Relaxed structures from a DFT study of C2H4 adsorbed on bare Ir(111)

They can include metastable forms and reference structures, such as a clean host or a free molecule. Learned potentials proposed many of the starting structures, and made any amorphous part.

A slab (C2H4Ir64), relaxed in r2SCAN+rVV10 with the first 32 atoms held:
70
Lattice="10.8437 0 0 -5.4218 9.3909 0 0 0 28" pbc="T T F"
Ir 0 1.565 5
Ir 2.711 1.565 5
Ir 5.422 1.565 5
Ir 8.133 1.565 5
Ir -1.355 3.913 5
Ir 1.355 3.913 5
Ir 4.066 3.913 5
Ir 6.777 3.913 5
Ir -2.711 6.261 5
Ir 0 6.261 5
Ir 2.711 6.261 5
Ir 5.422 6.261 5
Ir -4.066 8.608 5
Ir -1.355 8.608 5
Ir 1.355 8.608 5
Ir 4.066 8.608 5
Ir 1.355 0.783 7.213
Ir 4.066 0.783 7.213
Ir 6.777 0.783 7.213
Ir 9.488 0.783 7.213
Ir 0 3.13 7.213
Ir 2.711 3.13 7.213
Ir 5.422 3.13 7.213
Ir 8.133 3.13 7.213
Ir -1.355 5.478 7.213
Ir 1.355 5.478 7.213
Ir 4.066 5.478 7.213
Ir 6.777 5.478 7.213
Ir -2.711 7.826 7.213
Ir 0 7.826 7.213
Ir 2.711 7.826 7.213
Ir 5.422 7.826 7.213
Ir -1.35 2.345 9.384
Ir 1.366 2.339 9.393
Ir 4.074 2.338 9.388
Ir 6.782 2.34 9.387
Ir -2.701 4.695 9.387
Ir 0.005 4.7 9.393
Ir 2.717 4.693 9.389
Ir 5.428 4.692 9.386
Ir -4.054 7.041 9.388
Ir 1.355 7.043 9.387
Ir 4.072 7.039 9.389
Ir -1.351 7.059 9.415
Ir -5.409 9.386 9.393
Ir -2.694 9.381 9.406
Ir -0.011 9.379 9.415
Ir 2.709 9.384 9.393
Ir 0 1.565 11.563
Ir 2.714 1.587 11.552
Ir 5.432 1.587 11.555
Ir 8.141 1.565 11.561
Ir -1.351 3.906 11.561
Ir 1.361 3.91 11.561
Ir 4.073 3.915 11.561
Ir 6.784 3.909 11.564
Ir -2.723 6.241 11.555
Ir 0.015 6.233 11.553
Ir 2.719 6.256 11.564
Ir 5.424 6.254 11.561
Ir -4.083 8.595 11.552
Ir 1.386 8.609 11.552
Ir 4.072 8.605 11.561
Ir -1.347 8.603 11.818
C -0.731 8.278 13.878
C -1.98 8.943 13.872
H 3.399 0.61 14.111
H -0.69 7.223 14.125
H -2.881 8.389 14.113
H 0.168 8.836 14.121

A slab (C2H4Ir64), relaxed in rev-vdW-DF2 with the first 32 atoms held:
70
Lattice="10.9141 0 0 -5.4571 9.4519 0 0 0 28.182" pbc="T T F"
Ir 0 1.575 5.033
Ir 2.729 1.575 5.033
Ir 5.457 1.575 5.033
Ir 8.186 1.575 5.033
Ir -1.364 3.938 5.033
Ir 1.364 3.938 5.033
Ir 4.092 3.938 5.033
Ir 6.821 3.938 5.033
Ir -2.729 6.302 5.033
Ir 0 6.302 5.033
Ir 2.729 6.302 5.033
Ir 5.457 6.302 5.033
Ir -4.092 8.664 5.033
Ir -1.364 8.664 5.033
Ir 1.364 8.664 5.033
Ir 4.092 8.664 5.033
Ir 1.364 0.788 7.26
Ir 4.092 0.788 7.26
Ir 6.821 0.788 7.26
Ir 9.55 0.788 7.26
Ir 0 3.15 7.26
Ir 2.729 3.15 7.26
Ir 5.457 3.15 7.26
Ir 8.186 3.15 7.26
Ir -1.364 5.514 7.26
Ir 1.364 5.514 7.26
Ir 4.092 5.514 7.26
Ir 6.821 5.514 7.26
Ir -2.729 7.877 7.26
Ir 0 7.877 7.26
Ir 2.729 7.877 7.26
Ir 5.457 7.877 7.26
Ir -2.726 4.723 9.449
Ir 0.01 4.726 9.449
Ir 5.455 9.445 9.449
Ir 2.739 0 9.451
Ir 1.376 2.366 9.45
Ir 4.1 2.361 9.458
Ir 6.825 2.355 9.453
Ir 9.553 2.356 9.45
Ir 2.731 4.738 9.465
Ir 5.457 4.725 9.452
Ir -1.355 7.088 9.45
Ir 1.373 7.09 9.478
Ir 4.08 7.08 9.467
Ir 6.821 7.086 9.451
Ir 0.013 9.441 9.47
Ir 2.722 9.436 9.467
Ir 0.011 1.58 11.637
Ir 2.732 1.576 11.64
Ir 5.462 1.582 11.64
Ir 8.19 1.584 11.636
Ir -1.361 3.929 11.638
Ir 1.363 3.934 11.635
Ir 4.102 3.934 11.639
Ir 6.828 3.937 11.639
Ir -2.733 6.299 11.636
Ir -0.037 6.279 11.626
Ir 5.471 6.296 11.638
Ir -4.082 8.667 11.636
Ir -1.371 8.661 11.636
Ir 4.135 8.683 11.622
Ir 2.732 6.306 11.748
Ir 1.381 8.662 11.745
C 2.424 6.848 13.804
C 1.665 8.136 13.805
H 1.875 6.001 14.239
H 3.432 6.922 14.233
H 0.653 8.061 14.226
H 2.21 8.98 14.248

A slab (C2H4Ir64), relaxed in vdW-DF2 with the first 32 atoms held:
70
Lattice="11.2731 0 0 -5.6365 9.7628 0 0 0 29.1088" pbc="T T F"
Ir 0 1.627 5.198
Ir 2.818 1.627 5.198
Ir 5.637 1.627 5.198
Ir 8.455 1.627 5.198
Ir -1.409 4.068 5.198
Ir 1.409 4.068 5.198
Ir 4.227 4.068 5.198
Ir 7.045 4.068 5.198
Ir -2.818 6.509 5.198
Ir 0 6.509 5.198
Ir 2.818 6.509 5.198
Ir 5.637 6.509 5.198
Ir -4.227 8.949 5.198
Ir -1.409 8.949 5.198
Ir 1.409 8.949 5.198
Ir 4.227 8.949 5.198
Ir 1.409 0.814 7.499
Ir 4.227 0.814 7.499
Ir 7.045 0.814 7.499
Ir 9.864 0.814 7.499
Ir 0 3.254 7.499
Ir 2.818 3.254 7.499
Ir 5.637 3.254 7.499
Ir 8.455 3.254 7.499
Ir -1.409 5.695 7.499
Ir 1.409 5.695 7.499
Ir 4.227 5.695 7.499
Ir 7.045 5.695 7.499
Ir -2.818 8.136 7.499
Ir 0 8.136 7.499
Ir 2.818 8.136 7.499
Ir 5.637 8.136 7.499
Ir 2.828 0.003 9.756
Ir 1.419 2.448 9.755
Ir 4.232 2.442 9.766
Ir 7.046 2.432 9.758
Ir 9.863 2.434 9.755
Ir 0.01 4.885 9.754
Ir 2.818 4.901 9.774
Ir 5.631 4.884 9.758
Ir 8.453 4.879 9.753
Ir -1.401 7.325 9.755
Ir 1.417 7.327 9.788
Ir 4.205 7.313 9.775
Ir 7.04 7.322 9.757
Ir 2.804 9.744 9.775
Ir 0.014 9.751 9.778
Ir 5.63 9.757 9.752
Ir 0.012 1.634 12.018
Ir 2.819 1.63 12.021
Ir 5.641 1.635 12.022
Ir 8.456 1.638 12.017
Ir -1.409 4.056 12.019
Ir 1.406 4.067 12.015
Ir 4.234 4.066 12.021
Ir 7.05 4.068 12.019
Ir -2.829 6.508 12.016
Ir -0.054 6.482 12.001
Ir 5.648 6.504 12.02
Ir -1.418 8.947 12.016
Ir -4.217 8.954 12.017
Ir 4.278 8.976 11.997
Ir 2.819 6.516 12.173
Ir 1.426 8.949 12.173
C 2.486 7.085 14.28
C 1.735 8.382 14.281
H 1.932 6.247 14.699
H 3.487 7.149 14.703
H 0.73 8.317 14.694
H 2.285 9.217 14.711

A slab (C2H4Ir64), relaxed in RPBE with the first 32 atoms held:
70
Lattice="10.9911 0 0 -5.4956 9.5186 0 0 0 28.3808" pbc="T T F"
Ir 0 1.586 5.068
Ir 2.748 1.586 5.068
Ir 5.496 1.586 5.068
Ir 8.244 1.586 5.068
Ir -1.373 3.966 5.068
Ir 1.373 3.966 5.068
Ir 4.121 3.966 5.068
Ir 6.869 3.966 5.068
Ir -2.748 6.346 5.068
Ir 0 6.346 5.068
Ir 2.748 6.346 5.068
Ir 5.496 6.346 5.068
Ir -4.121 8.725 5.068
Ir -1.373 8.725 5.068
Ir 1.373 8.725 5.068
Ir 4.121 8.725 5.068
Ir 1.373 0.794 7.311
Ir 4.121 0.794 7.311
Ir 6.869 0.794 7.311
Ir 9.617 0.794 7.311
Ir 0 3.173 7.311
Ir 2.748 3.173 7.311
Ir 5.496 3.173 7.311
Ir 8.244 3.173 7.311
Ir -1.373 5.553 7.311
Ir 1.373 5.553 7.311
Ir 4.121 5.553 7.311
Ir 6.869 5.553 7.311
Ir -2.748 7.932 7.311
Ir 0 7.932 7.311
Ir 2.748 7.932 7.311
Ir 5.496 7.932 7.311
Ir 2.759 0 9.514
Ir 1.385 2.384 9.514
Ir 4.129 2.378 9.523
Ir 6.873 2.371 9.516
Ir 9.619 2.372 9.513
Ir -2.745 4.756 9.512
Ir 0.011 4.761 9.513
Ir 2.75 4.774 9.531
Ir 5.495 4.759 9.515
Ir -1.364 7.139 9.514
Ir 1.384 7.141 9.544
Ir 4.107 7.13 9.531
Ir 6.868 7.136 9.515
Ir 0.015 9.507 9.535
Ir 2.74 9.502 9.531
Ir 5.493 9.511 9.513
Ir 0.011 1.592 11.715
Ir 2.75 1.588 11.717
Ir 5.499 1.594 11.718
Ir 8.247 1.596 11.713
Ir -1.372 3.956 11.716
Ir 1.372 3.961 11.712
Ir 4.131 3.962 11.716
Ir 6.875 3.966 11.716
Ir -2.754 6.344 11.713
Ir -0.042 6.323 11.702
Ir 5.509 6.34 11.715
Ir -4.111 8.728 11.714
Ir -1.383 8.722 11.713
Ir 4.165 8.745 11.698
Ir 2.751 6.353 11.847
Ir 1.391 8.722 11.845
C 2.443 6.894 13.92
C 1.68 8.19 13.921
H 0.672 8.116 14.345
H 1.896 6.05 14.356
H 3.448 6.967 14.352
H 2.225 9.031 14.365
